Relaxed point defects in Y2Te4O11 (C2/c)

Each is one defect in a periodic cell, named by the atoms that it adds and removes. Nearby atoms may have rearranged, and its site needn't be the most stable one. Unless it was free, the lattice is the bulk crystal's, which may come from another functional.

Y in place of one O atom (O65Te24Y13, charge -1), loosely relaxed in r2SCAN:
102
Lattice="-6.2045 7.6932 -0.0051 -6.2045 -7.6932 -0.0051 -4.3643 0 15.5348" pbc="T T T"
Y -4.894 -1.285 0.577
Y -11.118 1.29 0.577
Y -4.891 3.803 0.559
O -7.312 -5.644 0.726
O -7.308 -0.568 0.7
O -7.302 4.505 0.74
O -9.017 -2.808 0.886
O -2.783 -0.264 0.899
O -9.069 2.318 0.932
O -6.319 -2.958 1.497
O -6.372 2.139 1.535
O -6.312 7.274 1.477
O -3.688 -2.908 2.043
Te -8.35 -1.444 1.98
O -9.933 -0.366 2.014
Te -2.153 1.141 1.976
O -3.741 2.191 1.953
Te -8.347 3.655 2.036
O -5.17 -5.432 2.624
O -5.155 -0.292 2.585
O -5.079 4.783 2.575
Te -11.792 -1.202 3.033
Te -5.608 -3.705 3.089
Te -5.569 1.423 3.101
O -7.386 5.721 3.55
O -7.365 -4.325 3.794
O -7.275 0.724 3.921
Te -2.878 -1.344 4.362
Te -9.083 -3.622 4.593
Te -9.006 1.403 4.649
O -3.378 2.336 4.919
O -9.491 -0.308 5.139
O -9.39 4.695 5.129
Te -12.332 1.021 5.619
O -10.932 -2.893 5.747
O -4.724 -0.529 5.695
O -1.968 -0.417 5.722
Te -6.313 -1.578 5.769
O -10.816 2.193 5.753
Te -6.291 3.698 5.845
O -8.309 -3.045 6.228
O -8.266 2.109 6.264
O -7.24 -5.814 6.811
O -11.734 -0.286 6.828
Y -3.415 1.09 6.759
O -5.627 -2.925 6.883
O -5.596 2.336 6.922
O -7.354 -0.655 7.03
Y -9.755 3.739 7.143
O -7.362 4.601 7.109
Y -9.691 -1.368 7.181
O -9.154 -5.066 8.227
Y -7.123 1.212 8.248
Y -13.121 -1.206 8.335
Y -7.186 -4.076 8.358
O -9.473 0.513 8.426
O -11.166 -2.396 8.537
O -2.639 -0.218 8.478
O -5.088 0.217 8.463
O -11.221 2.712 8.58
O -8.538 2.94 9.194
O -8.665 -2.23 9.342
Te -4.222 -1.402 9.321
O -6.131 -2.203 9.607
Te -10.478 1.413 9.726
Y -10.04 -6.13 9.77
O -12.027 0.295 9.773
O -5.878 2.924 9.912
Te -10.622 -3.311 10.119
O -7.52 5.37 10.19
O -7.307 0.28 10.3
O -7.217 -4.792 10.565
Te -7.596 -1.492 10.769
Te -7.752 3.646 10.797
Te -13.775 1.127 11.203
O -9.531 4.21 11.636
O -9.457 -0.76 11.659
O -9.416 -5.886 12.044
Te -11.162 -1.156 12.47
Te -11.221 3.653 12.5
Te -5.076 1.077 12.675
O -11.728 -4.87 13.018
O -11.641 5.388 12.985
O -11.266 0.587 13.12
Te -8.439 -3.67 13.607
Te -14.662 -1.15 13.639
O -6.864 0.363 13.616
Te -8.475 1.467 13.633
O -13.172 -2.271 13.654
O -13.078 2.963 13.738
O -10.457 -2.095 14
O -10.412 3.012 14.12
O -10.518 -7.3 14.244
O -7.789 -2.308 14.741
O -13.974 0.227 14.735
O -7.75 2.819 14.711
O -9.527 -4.519 14.879
O -9.529 5.693 14.929
Y -11.899 -3.766 14.952
Y -5.695 -1.351 15.038
O -9.401 0.639 15.021
Y -11.898 1.354 15.068

Y in place of one O atom (O65Te24Y13, charge -3), loosely relaxed in r2SCAN:
102
Lattice="-6.2045 7.6932 -0.0051 -6.2045 -7.6932 -0.0051 -4.3643 0 15.5348" pbc="T T T"
O -7.066 4.245 0.339
Y -4.879 -1.281 0.446
O -7.35 -0.637 0.514
O -2.929 0.071 0.508
Y -11.107 1.2 0.471
O -6.828 -5.459 0.551
Y -4.797 3.788 0.678
O -9.079 2.367 0.819
O -8.725 -3.096 1.043
O -2.985 -2.381 1.199
O -6.413 7.043 1.384
O -6.373 2.144 1.484
O -6.104 -2.766 1.682
O -9.887 -0.67 1.767
Te -8.255 3.795 1.761
Te -8.095 -1.555 1.963
Te -2.483 0.726 2.22
O -3.869 2.126 2.263
O -5.361 -0.238 2.482
Y -6.683 -4.782 2.561
O -5.212 4.816 2.565
O -11.42 1.403 2.687
Te -11.553 -1.024 2.909
Te -5.726 1.438 3.123
Te -4.669 -2.941 3.605
O -7.565 0.896 3.769
O -7.309 5.985 4.188
O -7.516 -5.023 4.584
Te -9.214 1.565 4.712
Te -2.779 -1.14 4.825
Te -9.158 -4.009 5.028
O -9.622 -0.167 5.208
O -9.468 4.694 5.34
O -11.052 -2.763 5.902
Te -6.396 -1.397 5.888
Te -12.537 1.124 5.894
Te -6.353 3.806 5.853
O -4.93 -0.204 5.968
O -10.997 2.253 5.971
O -8.353 2.152 6.334
O -8.366 -2.963 6.475
O -2.16 -0.383 6.53
O -5.636 2.411 6.936
O -5.659 -2.746 7
O -11.836 -0.169 7.125
O -7.418 -5.707 7.189
Y -9.795 -1.233 7.206
O -7.454 -0.577 7.248
O -7.41 4.592 7.184
Y -3.608 1.245 7.329
Y -9.791 3.8 7.35
Y -7.147 1.327 8.315
Y -7.164 -3.814 8.38
Y -13.323 -1.227 8.394
O -9.541 -4.582 8.544
O -9.536 0.591 8.541
O -9.546 5.689 8.549
O -11.223 -2.302 8.684
O -5.048 0.269 8.736
O -11.292 2.808 8.745
O -8.555 2.982 9.288
O -8.576 -7.289 9.354
O -8.579 -2.17 9.383
O -5.951 2.943 9.736
Te -10.582 -3.664 9.789
O -5.94 -2.201 9.804
Te -4.375 -1.12 9.823
Te -10.589 1.435 9.824
O -12.126 0.325 9.861
O -7.408 -4.838 10.418
O -7.369 0.351 10.365
O -7.315 5.418 10.4
Te -7.808 -1.355 10.913
Te -14.04 1.142 10.939
Te -7.764 3.691 10.861
O -9.541 -0.697 11.617
O -9.495 4.377 11.566
O -9.551 -5.955 11.687
Te -11.294 -1.4 12.384
Te -11.24 3.743 12.352
Te -5.112 0.966 12.467
O -11.754 -4.973 12.852
O -11.706 0.311 12.91
O -11.52 5.456 12.974
Te -8.446 -3.668 13.338
O -6.896 0.325 13.447
O -13.06 -2.208 13.49
Te -14.666 -1.156 13.529
Te -8.459 1.491 13.526
O -13.032 2.99 13.47
O -10.402 2.871 13.809
O -10.469 -2.18 13.901
O -4.301 0.291 14.043
O -7.842 -2.175 14.275
O -13.972 0.277 14.532
O -9.395 -4.526 14.665
O -9.566 0.575 14.724
O -7.751 2.758 14.715
Y -11.799 -3.92 14.812
Y -11.908 1.347 14.927
O -9.302 5.609 14.887
Y -5.798 -1.394 15.07

Y in place of one O atom (O65Te24Y13, charge +2, atomic moments summing to 0.7 μB), loosely relaxed in r2SCAN:
102
Lattice="-6.2045 7.6932 -0.0051 -6.2045 -7.6932 -0.0051 -4.3643 0 15.5348" pbc="T T T"
Y -4.981 -1.356 0.423
O -2.923 -0.305 0.442
Y -4.843 3.849 0.543
Y -11.186 1.237 0.567
O -7.225 4.472 0.556
O -7.26 -0.504 0.71
O -7.448 -5.746 0.819
O -9.027 2.322 0.897
O -8.785 -2.861 1.008
O -6.246 2.19 1.437
O -6.441 7.232 1.516
Te -2.382 0.723 1.849
O -6.053 -2.832 1.857
O -3.459 -2.769 1.912
O -9.95 -0.3 1.896
Te -8.145 3.615 1.927
Te -8.328 -1.216 2.054
O -3.519 2.291 2.055
O -4.757 -0.119 2.405
O -5.487 -5.31 2.53
Y -7.646 -4.239 2.502
O -5.22 4.8 2.556
Te -11.851 -1.191 3.111
Te -5.619 1.399 3.062
Te -4.755 -3.671 3.206
O -7.306 0.63 3.515
O -7.322 5.936 3.96
O -7.353 -4.815 4.574
Te -2.88 -1.095 4.813
Te -9.188 1.468 4.814
Te -9.123 -4.061 5.169
O -9.5 -0.291 5.209
O -9.408 4.854 5.298
O -4.713 -0.401 5.818
Te -12.534 1.114 5.825
O -10.865 2.197 5.761
O -10.96 -2.856 5.895
Te -6.314 -1.53 5.857
Te -6.292 3.718 5.886
O -8.287 2.142 6.331
O -2.101 -0.349 6.363
O -8.276 -2.918 6.478
O -5.571 2.306 6.92
O -5.586 -2.827 6.994
O -11.8 -0.184 7.011
O -7.346 -5.716 7.143
O -7.309 -0.555 7.099
O -7.329 4.564 7.18
Y -9.746 -1.274 7.262
Y -9.702 3.854 7.326
Y -3.537 1.229 7.402
Y -7.098 -3.849 8.416
Y -13.259 -1.245 8.405
Y -7.089 1.272 8.37
O -9.493 -4.573 8.528
O -9.464 0.569 8.494
O -9.478 5.716 8.512
O -11.22 2.77 8.639
O -11.203 -2.32 8.683
O -5.018 0.213 8.71
O -8.53 -7.269 9.328
O -8.519 2.978 9.263
O -8.542 -2.16 9.35
O -5.914 2.916 9.749
Te -10.549 -3.682 9.789
O -5.899 -2.245 9.8
Te -4.336 -1.158 9.815
O -12.081 0.318 9.814
Te -10.535 1.426 9.761
O -7.346 -4.842 10.436
O -7.335 0.284 10.394
O -7.314 5.415 10.411
Te -7.744 3.679 10.848
Te -7.754 -1.434 10.913
Te -13.976 1.128 10.923
O -9.528 4.343 11.576
O -9.508 -5.941 11.716
O -9.501 -0.736 11.718
Te -11.204 3.659 12.345
Te -11.223 -1.413 12.391
Te -5.051 1.025 12.401
O -11.752 -4.935 12.808
O -11.672 5.377 12.835
O -11.758 0.266 12.915
O -6.932 0.286 13.41
Te -8.511 -3.802 13.531
Te -8.491 1.403 13.48
O -13.172 2.806 13.545
O -13.153 -2.276 13.573
Te -14.655 -1.119 13.564
O -10.54 -2.181 14.004
O -10.469 2.966 13.953
O -4.34 0.39 14.055
O -7.824 -2.442 14.622
Y -11.986 -3.91 14.702
O -14.014 0.226 14.703
O -9.573 0.525 14.725
O -7.799 2.713 14.669
Y -5.696 -1.411 14.822
O -9.492 5.684 14.845
O -9.627 -4.59 14.851
Y -11.925 1.309 14.892

Y in place of one O atom (O65Te24Y13, charge +4, atomic moments summing to 0.6 μB), loosely relaxed in r2SCAN:
102
Lattice="-6.2045 7.6932 -0.0051 -6.2045 -7.6932 -0.0051 -4.3643 0 15.5348" pbc="T T T"
Y -11.085 1.308 0.484
Y -4.862 -1.275 0.612
O -7.271 -0.615 0.619
Y -4.891 3.846 0.559
O -7.284 -5.639 0.706
O -7.271 4.558 0.716
O -9.013 -2.822 0.841
O -2.776 -0.234 0.84
O -9.003 2.35 0.758
O -6.333 -2.947 1.512
O -6.304 2.116 1.48
O -6.331 7.323 1.463
Te -8.336 -1.451 1.915
O -9.89 -0.32 1.894
Te -8.343 3.656 1.941
O -3.701 -2.923 1.979
Te -2.038 1.076 1.953
O -3.711 2.156 2.021
O -5.113 -5.437 2.567
O -5.109 -0.285 2.592
O -5.05 4.863 2.561
Te -5.531 -3.71 3.048
Te -11.726 -1.114 3.024
Te -5.371 1.484 3.008
O -7.259 5.801 3.737
O -7.289 -4.392 3.912
O -7.275 0.585 4.144
Te -2.755 -1.228 4.442
Te -9.004 -3.648 4.514
Te -8.93 1.35 4.599
O -3.426 2.383 4.999
O -9.383 4.785 5.078
O -9.799 -0.179 5.192
Te -6.21 -1.339 5.509
O -4.706 -0.244 5.58
O -11.026 -2.757 5.663
Te -12.441 1.09 5.748
Te -6.232 3.698 5.667
O -2.03 -0.333 5.972
O -8.399 -2.932 6.172
O -8.44 2.075 6.273
O -5.469 -2.79 6.572
O -7.372 -5.539 6.869
Y -3.536 1.27 6.94
O -5.569 2.392 6.853
O -7.364 4.5 6.933
O -7.244 -0.759 6.993
Y -9.824 -1.279 7.124
Y -9.654 3.863 7.125
O -12.006 -0.085 7.179
Y -7.054 -3.204 7.966
Y -7.005 1.214 8.187
Y -13.28 -1.649 8.398
O -4.925 0.218 8.381
O -9.324 0.502 8.392
O -9.197 -4.718 8.538
O -11.115 -2.557 8.482
O -9.447 5.471 8.522
O -11.18 2.618 8.572
O -14.745 0.07 8.937
Y -13.24 1.526 8.983
O -8.38 2.919 9.198
O -8.505 -2.096 9.255
O -5.859 -2.059 9.593
Te -4.12 -0.954 9.589
Te -10.381 -3.788 9.696
Te -10.214 1.389 9.75
O -5.727 2.763 9.73
O -11.737 0.212 9.907
O -7.219 0.341 10.288
O -13.269 -2.507 10.419
O -7.211 -4.931 10.768
Te -7.542 -1.409 10.77
Te -7.519 3.453 10.831
O -9.368 -0.718 11.641
O -9.207 4.304 11.833
O -9.436 -5.682 12.122
Te -13.808 1.504 12.108
Te -11.108 -1.273 12.282
Te -10.957 3.778 12.415
Te -5.059 1.109 12.586
O -11.815 -4.86 12.934
O -11.524 0.431 12.914
O -11.539 5.456 12.913
Te -14.63 -1.259 13.532
O -6.842 0.325 13.532
O -13.272 2.735 13.462
Te -8.667 -3.442 13.553
O -13.019 -2.208 13.59
Te -8.412 1.446 13.597
O -10.363 -2.135 13.887
O -10.47 3.02 14.09
O -10.511 -7.25 14.169
O -13.977 0.294 14.466
O -7.742 -2.329 14.711
O -9.578 -4.438 14.83
O -7.762 2.766 14.753
Y -11.924 -3.803 14.938
O -9.457 0.539 14.85
O -9.466 5.703 14.895
Y -5.646 -1.306 14.988
Y -11.805 1.284 15.022

Y in place of one O atom (O65Te24Y13, charge -2, atomic moments summing to 0.8 μB), loosely relaxed in r2SCAN:
102
Lattice="-6.2045 7.6932 -0.0051 -6.2045 -7.6932 -0.0051 -4.3643 0 15.5348" pbc="T T T"
O -7.095 4.192 0.318
Y -4.884 -1.269 0.403
O -2.932 0.1 0.371
O -7.088 -5.5 0.634
O -7.315 -0.578 0.594
Y -11.2 1.239 0.563
Y -4.816 3.799 0.675
O -9.131 2.414 0.869
O -8.69 -3.023 1.059
O -2.907 -2.267 1.249
O -6.3 2.115 1.446
O -6.492 7.072 1.408
O -5.798 -2.828 1.762
O -9.936 -0.555 1.782
Te -8.273 3.835 1.797
Te -8.259 -1.405 1.98
Te -2.436 0.747 2.037
O -3.707 2.201 2.192
O -5.143 -0.207 2.47
Y -6.831 -4.624 2.61
O -5.285 4.824 2.578
O -11.595 1.533 2.713
Te -11.777 -1.071 3.015
Te -5.703 1.429 3.096
Te -4.603 -3.008 3.513
O -7.488 0.837 3.695
O -7.309 6.073 4.035
O -7.465 -4.999 4.663
Te -9.218 1.54 4.709
Te -2.83 -1.059 4.804
Te -9.148 -4.042 5.088
O -9.563 -0.202 5.19
O -9.305 4.869 5.428
O -11.009 -2.816 5.919
Te -6.349 -1.461 5.871
O -4.801 -0.327 5.916
Te -12.518 1.136 5.872
O -10.917 2.22 5.935
Te -6.329 3.755 5.888
O -8.311 2.165 6.283
O -8.337 -2.958 6.493
O -2.126 -0.371 6.476
O -5.605 2.327 6.908
O -5.63 -2.794 6.992
O -11.808 -0.189 7.087
O -7.363 -5.726 7.215
Y -9.773 -1.238 7.212
O -7.386 -0.579 7.198
Y -9.743 3.815 7.335
O -7.324 4.532 7.26
Y -3.56 1.229 7.369
Y -7.121 1.296 8.335
Y -7.138 -3.827 8.406
Y -13.29 -1.223 8.388
O -9.532 -4.578 8.543
O -9.505 0.592 8.511
O -9.52 5.693 8.538
O -11.196 -2.291 8.696
O -5.037 0.241 8.726
O -11.259 2.806 8.729
O -8.565 -7.284 9.344
O -8.54 2.968 9.269
O -8.567 -2.173 9.399
O -5.946 2.945 9.733
Te -10.57 -3.663 9.796
O -5.918 -2.226 9.819
Te -4.357 -1.142 9.825
O -12.105 0.322 9.841
Te -10.567 1.426 9.802
O -7.414 -4.845 10.427
O -7.375 0.323 10.37
O -7.313 5.423 10.395
Te -7.761 3.693 10.842
Te -7.81 -1.375 10.945
Te -14.037 1.131 10.944
O -9.533 4.371 11.508
O -9.545 -5.979 11.717
O -9.548 -0.715 11.665
Te -11.253 3.743 12.301
Te -11.309 -1.398 12.423
Te -5.131 0.945 12.468
O -11.787 -4.991 12.828
O -11.76 0.305 12.936
O -11.545 5.45 12.933
Te -8.519 -3.75 13.382
O -6.955 0.297 13.363
O -13.11 -2.209 13.533
Te -8.506 1.484 13.477
O -13.116 2.921 13.466
Te -14.686 -1.119 13.585
O -10.433 2.879 13.767
O -10.525 -2.179 13.968
O -4.361 0.308 14.08
O -7.872 -2.274 14.323
O -14.016 0.291 14.627
O -9.521 -4.571 14.717
O -9.605 0.575 14.68
O -7.807 2.762 14.674
Y -11.905 -3.94 14.77
Y -11.942 1.404 14.941
O -9.366 5.631 14.916
Y -5.794 -1.461 15.025

Y in place of one O atom (O65Te24Y13, charge -4, atomic moments summing to 0.7 μB), loosely relaxed in r2SCAN:
102
Lattice="-6.2045 7.6932 -0.0051 -6.2045 -7.6932 -0.0051 -4.3643 0 15.5348" pbc="T T T"
O -7.115 4.181 0.307
Y -4.939 -1.301 0.405
O -7.406 -0.551 0.478
O -2.921 0.065 0.461
Y -11.16 1.169 0.506
O -6.944 -5.511 0.607
Y -4.843 3.779 0.679
O -9.119 2.358 0.84
O -8.913 -3.041 0.961
O -3.003 -2.375 1.138
O -6.353 -2.79 1.349
O -6.449 7.032 1.385
O -6.347 2.103 1.498
O -9.931 -0.631 1.718
Te -8.306 3.802 1.77
Te -8.172 -1.543 1.87
Te -2.425 0.696 2.168
O -3.791 2.085 2.223
O -5.33 -0.325 2.466
Y -6.627 -4.683 2.588
O -5.31 4.8 2.574
O -11.478 1.424 2.694
Te -11.627 -1.046 2.954
Te -5.696 1.365 3.119
Te -4.403 -3.066 3.726
O -7.471 0.865 3.817
O -7.233 6.192 4.126
O -7.395 -4.851 4.632
Te -2.739 -0.873 4.843
Te -9.209 1.516 4.777
Te -9.113 -4.01 5.056
O -9.362 3.944 5.061
O -9.54 -0.249 5.282
O -11.045 -2.784 5.916
Te -6.345 -1.384 5.87
Te -12.558 1.125 5.945
Te -6.347 3.788 5.851
O -4.931 -0.128 5.959
O -10.954 2.152 6.031
O -8.293 2.034 6.398
O -8.355 -2.948 6.506
O -2.074 -0.218 6.648
O -5.572 -2.742 6.949
O -5.622 2.447 6.986
O -11.829 -0.191 7.143
O -7.436 4.622 7.13
O -7.363 -5.615 7.239
Y -9.784 -1.247 7.232
O -7.38 -0.645 7.287
Y -9.741 3.805 7.252
Y -3.572 1.308 7.375
Y -7.125 1.294 8.315
Y -7.112 -3.747 8.397
Y -13.327 -1.221 8.403
O -9.523 5.688 8.541
O -9.521 -4.548 8.595
O -9.518 0.568 8.568
O -11.238 -2.312 8.707
O -5.018 0.271 8.746
O -11.234 2.844 8.732
O -8.517 2.978 9.261
O -8.565 -7.269 9.387
O -8.581 -2.158 9.425
Te -10.579 -3.644 9.832
O -5.917 -2.198 9.809
Te -4.348 -1.128 9.824
Te -10.568 1.46 9.816
O -5.93 2.931 9.787
O -12.117 0.361 9.864
O -7.384 -4.815 10.418
O -7.367 0.357 10.384
O -7.31 5.406 10.412
Te -7.763 3.675 10.854
Te -7.822 -1.337 10.958
Te -14.016 1.169 10.958
O -9.519 4.366 11.524
O -9.554 -0.69 11.639
O -9.529 -5.928 11.719
Te -11.257 3.747 12.316
Te -11.336 -1.386 12.401
Te -5.12 1.01 12.476
O -11.737 -4.935 12.896
O -11.724 0.332 12.917
O -11.538 5.461 12.933
Te -8.507 -3.703 13.345
O -6.918 0.329 13.403
O -13.081 2.979 13.446
O -13.092 -2.184 13.493
Te -14.708 -1.142 13.527
Te -8.483 1.492 13.516
O -10.424 2.883 13.775
O -10.503 -2.17 13.903
O -4.333 0.297 14.046
O -7.877 -2.183 14.224
O -14.026 0.303 14.513
O -9.427 -4.532 14.717
O -9.589 0.583 14.718
O -7.785 2.763 14.698
Y -11.825 -3.883 14.908
Y -11.943 1.4 14.931
O -9.38 5.611 14.86
Y -5.818 -1.437 15.045

Y in place of one Te atom (O66Te23Y13, charge -1), loosely relaxed in r2SCAN:
102
Lattice="-6.2045 7.6932 -0.0051 -6.2045 -7.6932 -0.0051 -4.3643 0 15.5348" pbc="T T T"
Y -4.952 -1.336 0.479
Y -11.176 1.233 0.534
Y -4.953 3.783 0.536
O -7.339 -5.695 0.715
O -7.343 -0.572 0.666
O -9.062 2.311 0.732
O -7.331 4.531 0.683
O -9.082 -2.807 0.812
O -2.873 -0.26 0.769
O -6.371 -2.99 1.454
O -6.382 2.119 1.479
O -6.39 7.251 1.512
O -3.74 -2.929 1.903
Te -8.403 -1.453 1.928
O -9.95 -0.349 1.95
Te -2.208 1.066 1.928
O -3.754 2.185 1.942
Te -8.414 3.629 1.904
O -5.166 -0.318 2.534
O -5.116 -5.404 2.561
O -5.17 4.815 2.571
Te -5.579 -3.683 3.038
Te -11.804 -1.16 3.081
Te -5.594 1.399 3.056
O -7.296 -4.343 3.848
O -7.324 0.77 3.856
O -7.305 5.888 3.912
Te -9.001 -3.669 4.653
Te -2.817 -1.108 4.711
Te -9.011 1.47 4.697
O -9.427 -5.383 5.182
O -9.463 -0.243 5.197
O -9.475 4.87 5.209
O -10.844 -2.867 5.81
Te -6.176 -1.464 5.842
O -4.628 -0.33 5.847
Te -12.395 1.134 5.844
O -10.85 2.251 5.846
Te -6.198 3.726 5.826
O -8.205 -2.935 6.213
O -8.203 2.186 6.266
O -8.213 7.313 6.266
O -5.527 -2.787 6.996
O -11.729 -0.216 6.964
O -5.512 2.387 6.952
O -7.25 -5.699 7.131
O -7.238 -0.531 7.065
O -7.25 4.617 7.089
Y -9.627 -1.28 7.202
Y -3.411 1.32 7.212
Y -9.644 3.864 7.242
Y -6.99 1.319 8.342
Y -13.224 -1.21 8.391
O -9.374 0.601 8.411
O -9.374 -4.534 8.472
Y -6.977 -3.854 8.457
O -9.41 5.71 8.464
O -11.114 -2.301 8.645
O -4.891 0.349 8.645
O -11.096 2.801 8.655
O -8.438 -2.095 9.222
O -8.406 3.012 9.268
O -14.736 0.279 9.356
Te -10.411 -3.646 9.75
Te -4.011 -0.887 9.75
Te -10.405 1.422 9.737
O -5.821 -2.034 9.762
O -11.968 0.353 9.781
O -5.786 2.965 9.779
O -7.275 0.335 10.344
O -13.491 -2.249 10.395
O -7.176 -4.506 10.488
Te -7.451 -1.464 10.733
Te -7.656 3.703 10.875
Y -13.661 1.272 11.137
O -9.432 4.334 11.698
O -9.519 -0.65 11.838
O -9.407 -5.981 12.047
Te -11.157 -1.417 12.369
Te -11.162 3.665 12.373
Te -4.947 1.119 12.505
O -12.025 0.233 12.769
O -5.517 -2.343 12.873
O -11.768 -4.888 12.951
O -13.222 2.719 13.393
Te -8.518 -3.788 13.489
O -13.223 -2.375 13.546
O -6.974 0.22 13.544
Te -8.465 1.364 13.514
Te -14.685 -1.205 13.565
O -10.559 2.956 14.035
O -10.582 -2.113 14.051
O -4.37 0.367 14.158
O -7.815 -2.465 14.644
O -14.039 0.13 14.727
O -9.626 0.499 14.722
O -7.837 2.683 14.718
O -9.582 -4.604 14.801
O -9.597 5.621 14.802
Y -11.973 -3.862 14.93
Y -5.765 -1.353 14.912
Y -11.971 1.236 14.883

Y in place of one Te atom (O66Te23Y13, charge -2, atomic moments summing to 0.6 μB), loosely relaxed in r2SCAN:
102
Lattice="-6.2045 7.6932 -0.0051 -6.2045 -7.6932 -0.0051 -4.3643 0 15.5348" pbc="T T T"
Y -4.971 -1.323 0.457
Y -11.18 1.231 0.514
Y -4.963 3.77 0.528
O -7.351 -0.586 0.628
O -7.347 -5.685 0.712
O -9.068 2.298 0.723
O -7.346 4.531 0.696
O -9.084 -2.828 0.828
O -2.885 -0.259 0.784
O -6.373 -2.975 1.444
O -6.394 2.128 1.507
O -6.395 7.26 1.514
O -3.754 -2.94 1.9
Te -8.398 -1.455 1.908
O -9.954 -0.356 1.94
Te -2.21 1.077 1.925
O -3.765 2.183 1.947
Te -8.426 3.609 1.899
O -5.118 -5.406 2.547
O -5.184 -0.323 2.527
O -5.18 4.809 2.565
Te -5.581 -3.684 3.02
Te -11.804 -1.165 3.073
Te -5.595 1.393 3.066
O -7.31 -4.346 3.802
O -7.31 0.766 3.893
O -7.305 5.9 3.907
Te -9.002 -3.666 4.631
Te -2.817 -1.101 4.724
Te -9.013 1.45 4.732
O -9.423 -5.379 5.167
O -9.458 -0.26 5.239
O -9.459 4.871 5.216
O -10.836 -2.872 5.81
Te -6.17 -1.453 5.843
Te -12.369 1.094 5.847
O -10.828 2.228 5.85
Te -6.189 3.72 5.845
O -4.608 -0.329 5.857
O -8.17 -2.905 6.153
O -8.2 2.192 6.284
O -8.189 7.328 6.257
O -5.523 -2.79 6.982
O -11.713 -0.248 6.98
O -5.514 2.38 6.969
O -7.217 -5.704 7.105
O -7.22 -0.534 7.081
O -7.244 4.616 7.098
Y -3.372 1.367 7.232
Y -9.625 -1.347 7.261
Y -9.645 3.87 7.255
O -9.302 -4.41 8.289
Y -6.993 -3.853 8.446
Y -13.191 -1.238 8.427
O -9.371 0.58 8.429
Y -6.992 1.318 8.356
O -9.409 5.717 8.461
O -11.102 2.791 8.642
O -11.095 -2.353 8.699
O -4.868 0.388 8.662
O -8.408 -2.078 9.243
O -14.72 0.282 9.347
O -8.443 3.004 9.267
Te -10.402 1.427 9.74
Te -10.36 -3.724 9.818
O -5.807 -2.003 9.776
Te -3.98 -0.864 9.75
O -11.969 0.352 9.769
O -5.891 3.018 9.828
O -13.523 -2.249 10.418
O -7.241 0.341 10.358
O -7.181 -4.5 10.47
Te -7.434 -1.461 10.755
Te -7.629 3.68 10.865
Y -13.627 1.288 11.168
O -9.455 4.34 11.721
O -9.502 -0.581 11.812
O -9.39 -6.041 12.094
Te -11.138 -1.407 12.27
Te -11.165 3.685 12.38
Te -4.944 1.095 12.516
O -11.998 0.374 12.714
O -11.772 -4.911 12.943
O -5.525 -2.322 12.89
O -13.254 2.748 13.409
Te -8.552 -3.767 13.484
O -7.002 0.204 13.545
Te -8.483 1.357 13.502
O -13.271 -2.433 13.584
Te -14.702 -1.247 13.569
O -10.567 -2.148 13.969
O -10.573 2.977 14.052
O -4.397 0.358 14.184
O -7.838 -2.452 14.648
O -14.054 0.111 14.71
O -9.646 0.505 14.718
O -7.848 2.664 14.722
O -9.605 -4.597 14.803
Y -11.991 1.225 14.815
O -9.622 5.621 14.828
Y -11.982 -3.858 14.901
Y -5.786 -1.356 14.921

Te in place of one O atom (O65Te25Y12, charge +2), loosely relaxed in r2SCAN:
102
Lattice="-6.2045 7.6932 -0.0051 -6.2045 -7.6932 -0.0051 -4.3643 0 15.5348" pbc="T T T"
Y -4.961 -1.213 0.222
O -2.915 -0.28 0.463
Y -11.185 1.247 0.511
Y -4.893 3.829 0.498
O -7.366 -0.505 0.565
O -7.363 -5.758 0.663
O -7.27 4.504 0.658
O -9.017 -2.815 0.79
O -9.076 2.304 0.843
O -6.226 -2.847 1.302
O -6.447 2.185 1.543
O -6.396 7.243 1.47
Te -2.325 0.936 1.765
O -3.884 2.072 1.768
O -3.595 -2.863 1.863
Te -8.373 -1.403 1.851
O -9.964 -0.34 1.921
Te -8.203 3.535 1.933
O -5.175 -0.373 2.419
O -5.115 4.806 2.598
O -5.27 -5.085 2.706
Te -5.225 -3.184 2.847
Te -11.814 -1.158 3.039
Te -5.553 1.334 3.032
Te -7.286 -5.007 3.875
O -7.296 0.752 3.877
O -7.294 5.847 3.881
Te -2.775 -1.159 4.72
Te -9.038 1.334 4.726
Te -9.36 -3.196 4.907
O -9.321 -5.093 5.056
O -9.477 4.805 5.158
O -9.415 -0.374 5.336
O -4.627 -0.342 5.835
Te -6.388 3.533 5.824
O -10.992 -2.869 5.893
Te -6.218 -1.406 5.906
Te -12.265 0.934 5.993
O -10.706 2.07 5.989
O -8.143 2.183 6.214
O -8.195 7.24 6.291
O -8.364 -2.852 6.454
O -5.515 2.303 6.915
O -5.572 -2.816 6.967
O -7.226 -5.76 7.095
O -7.32 4.504 7.098
O -7.225 -0.509 7.192
Y -3.405 1.247 7.244
O -11.674 -0.282 7.294
Y -9.696 3.826 7.258
Y -9.629 -1.216 7.532
Y -7.046 -3.875 8.398
Y -13.248 -1.372 8.45
O -9.413 -4.615 8.492
Y -6.981 1.308 8.468
O -9.436 5.674 8.493
O -4.902 0.24 8.636
O -9.357 0.661 8.601
O -11.155 -2.419 8.737
O -11.172 2.795 8.68
O -14.633 0.385 9.264
O -8.444 3.029 9.31
O -8.467 -2.162 9.352
Te -10.449 -3.784 9.818
O -5.854 -2.227 9.772
Te -4.291 -1.137 9.767
Te -10.492 1.488 9.848
O -5.817 2.846 9.817
O -11.998 0.327 9.889
O -7.287 -4.867 10.401
O -7.233 0.266 10.424
O -13.489 -2.257 10.464
Te -7.718 -1.431 10.944
Te -13.929 1.102 10.885
Te -7.733 3.71 10.928
O -9.477 -5.936 11.646
O -9.478 -0.734 11.645
O -9.477 4.366 11.644
Te -11.237 -1.429 12.347
Te -5.027 1.103 12.407
Te -11.22 3.713 12.362
O -5.463 -2.254 12.827
O -11.667 -4.865 12.891
O -11.72 0.269 12.867
O -6.957 0.33 13.403
Te -8.463 1.491 13.444
Te -8.506 -3.784 13.474
O -13.101 -2.224 13.521
Te -14.664 -1.135 13.524
O -13.139 2.849 13.475
O -10.487 -2.16 13.939
O -4.324 0.387 14.029
O -10.509 3.032 13.98
O -7.8 -2.416 14.552
O -7.783 2.798 14.611
O -14.054 0.244 14.654
O -9.599 0.665 14.692
O -9.542 -4.613 14.8
Y -5.707 -1.371 14.843
Y -11.975 1.311 14.822
O -9.518 5.678 14.8
Y -11.909 -3.873 14.894
